Relaxed crystal structures

MnCo2B (Immm), relaxed in r2SCAN:
{"group": "Immm", "cell": {"a": 2.644, "b": 4.074, "c": 7.29}, "sites": [["Mn", "2a", 0, 0, 0], ["Co", "4j", 0.5, 0, 0.2957], ["B", "2c", 0.5, 0.5, 0]]}

Co2MnSi (Imm2), relaxed in r2SCAN:
{"group": "Imm2", "cell": {"a": 2.939, "b": 3.909, "c": 7.899}, "sites": [["Co", "2a", 0, 0, 0], ["Co", "2b", 0, 0.5, 0.2526], ["Mn", "2a", 0, 0, 0.5018], ["Si", "2b", 0, 0.5, 0.7392]]}
